Relaxed structures: P-6m2 MoP(0001) on R-3m Bi2Se3(0001)

7 cells of MoP(0001) on 4 of Bi2Se3(0001), with [1-540] along [1-210]; the film is strained by −2.9% and −2.9% in the plane and +1.8% along its normal. The learned potential PET-MAD placed the film on the substrate, for up to three pairs of terminations. DFT then relaxed up to 6 Å on each side of the interface, with the rest of the substrate held and the rest of the film rigid, and the same atoms of each slab alone.

The interface (24 Bi, 28 Mo, 28 P and 36 Se atoms), relaxed in r2SCAN+rVV10:
116
Lattice="8.2951 0 0 -4.1476 7.1838 0 0 0 53.76" pbc="T T F"
Se 0.008 0.007 7.054
Se 4.156 0.007 7.054
Se -2.066 3.599 7.054
Se 2.082 3.599 7.054
Bi 2.08 1.204 8.593
Bi 6.228 1.204 8.593
Bi 0.006 4.795 8.593
Bi 4.154 4.795 8.593
Se 0.005 2.398 10.53
Se 4.153 2.398 10.53
Se -2.069 5.99 10.53
Se 2.079 5.99 10.53
Bi 0 0 12.449
Bi 4.148 0 12.449
Bi -2.074 3.592 12.449
Bi 2.074 3.592 12.449
Se 2.074 1.197 14.007
Se 6.221 1.197 14.007
Se 0 4.789 14.007
Se 4.148 4.789 14.007
Se 0 2.395 16.754
Se 4.148 2.395 16.754
Se -2.074 5.986 16.754
Se 2.074 5.986 16.754
Bi 0 0 18.313
Bi 4.148 0 18.313
Bi -2.074 3.592 18.313
Bi 2.074 3.592 18.313
Se 2.074 1.197 20.248
Se 6.221 1.197 20.248
Se 0 4.789 20.248
Se 4.148 4.789 20.248
Bi 0 2.395 22.184
Bi 4.148 2.395 22.184
Bi -2.074 5.986 22.184
Bi 2.074 5.986 22.184
Se 0 0 23.742
Se 4.148 0 23.742
Se -2.074 3.592 23.742
Se 2.074 3.592 23.742
Se 2.074 1.197 26.489
Se 6.221 1.197 26.489
Se 0 4.789 26.489
Se 4.148 4.789 26.489
Bi 0 2.395 28.048
Bi 4.148 2.395 28.048
Bi -2.074 5.986 28.048
Bi 2.074 5.986 28.048
Se -2.065 3.595 29.82
Se 2.081 3.639 29.954
Se 4.119 7.142 29.982
Se 0.036 7.172 29.995
Bi 2.074 1.208 31.074
Bi 6.863 2.016 33.083
Bi 4.43 4.05 33.081
Bi 2.041 6.122 33.093
Se 3.873 0.998 33.748
Se 1.483 3.07 33.731
Se -0.887 5.118 33.679
Se -3.271 7.137 33.754
Mo 3.282 2.73 35.45
Mo -2.091 3.731 35.43
Mo 0.895 4.765 35.447
Mo 5.642 0.676 35.461
Mo 0.272 1.676 35.461
Mo 3.83 5.785 35.456
Mo -1.475 6.787 35.462
P 3.864 1.001 37.035
P 6.795 2.042 37.015
P 1.489 3.036 37.027
P 4.463 4.099 37.012
P -0.889 5.066 37.031
P 2.074 6.144 37.013
P -3.274 7.147 37.031
Mo 5.638 0.653 38.664
Mo 0.285 1.688 38.659
Mo 3.262 2.712 38.654
Mo -2.082 3.732 38.67
Mo 0.892 4.763 38.653
Mo 3.846 5.781 38.665
Mo -1.485 6.813 38.652
P 3.85 0.997 40.264
P 6.815 2.022 40.27
P 1.48 3.05 40.265
P 4.44 4.075 40.272
P -0.889 5.106 40.265
P 2.073 6.126 40.271
P -3.26 7.157 40.264
Mo 5.628 0.657 41.884
Mo 0.295 1.683 41.884
Mo 3.258 2.709 41.884
Mo -2.075 3.735 41.884
Mo 0.888 4.762 41.884
Mo 3.851 5.788 41.884
Mo -1.482 6.814 41.884
P 3.851 0.998 43.516
P 6.813 2.024 43.516
P 1.481 3.051 43.516
P 4.443 4.077 43.516
P -0.889 5.103 43.516
P 2.073 6.129 43.516
P -3.26 7.156 43.516
Mo 5.631 0.653 45.116
Mo 0.298 1.68 45.116
Mo 3.261 2.706 45.116
Mo -2.072 3.732 45.116
Mo 0.891 4.758 45.116
Mo 3.853 5.785 45.116
Mo -1.479 6.811 45.116
P 3.852 0.995 46.76
P 6.814 2.021 46.76
P 1.482 3.048 46.76
P 4.444 4.074 46.76
P -0.888 5.1 46.76
P 2.074 6.126 46.76
P -3.258 7.153 46.76

The strained slab of P-6m2 MoP(0001) alone (28 Mo and 28 P atoms), relaxed in r2SCAN+rVV10:
56
Lattice="8.2951 0 0 -4.1476 7.1838 0 0 0 25.6" pbc="T T F"
Mo 5.634 0.653 7.18
Mo 0.301 1.68 7.181
Mo 3.263 2.706 7.18
Mo -2.069 3.732 7.181
Mo 0.893 4.759 7.181
Mo 3.856 5.785 7.18
Mo -1.477 6.811 7.181
P 3.853 0.995 8.621
P 6.816 2.021 8.621
P 1.483 3.047 8.621
P 4.445 4.074 8.621
P -0.887 5.1 8.621
P 2.076 6.126 8.621
P -3.257 7.152 8.622
Mo 5.628 0.651 10.316
Mo 0.295 1.677 10.316
Mo 3.258 2.703 10.316
Mo -2.075 3.729 10.316
Mo 0.888 4.756 10.316
Mo 3.85 5.782 10.316
Mo -1.483 6.808 10.316
P 3.854 0.992 11.915
P 6.816 2.018 11.915
P 1.483 3.044 11.915
P 4.446 4.07 11.915
P -0.887 5.097 11.915
P 2.076 6.123 11.915
P -3.257 7.149 11.915
Mo 5.633 0.655 13.549
Mo 0.301 1.681 13.549
Mo 3.263 2.707 13.549
Mo -2.069 3.733 13.549
Mo 0.893 4.76 13.549
Mo 3.856 5.786 13.549
Mo -1.477 6.812 13.549
P 3.856 0.996 15.181
P 6.819 2.022 15.181
P 1.486 3.048 15.181
P 4.448 4.075 15.181
P -0.884 5.101 15.181
P 2.078 6.127 15.181
P -3.254 7.153 15.181
Mo 5.636 0.651 16.782
Mo 0.303 1.677 16.782
Mo 3.266 2.704 16.782
Mo -2.067 3.73 16.782
Mo 0.896 4.756 16.782
Mo 3.858 5.782 16.782
Mo -1.474 6.809 16.782
P 3.857 0.993 18.425
P 6.819 2.019 18.425
P 1.487 3.045 18.425
P 4.449 4.072 18.425
P -0.883 5.098 18.425
P 2.079 6.124 18.425
P -3.253 7.15 18.425
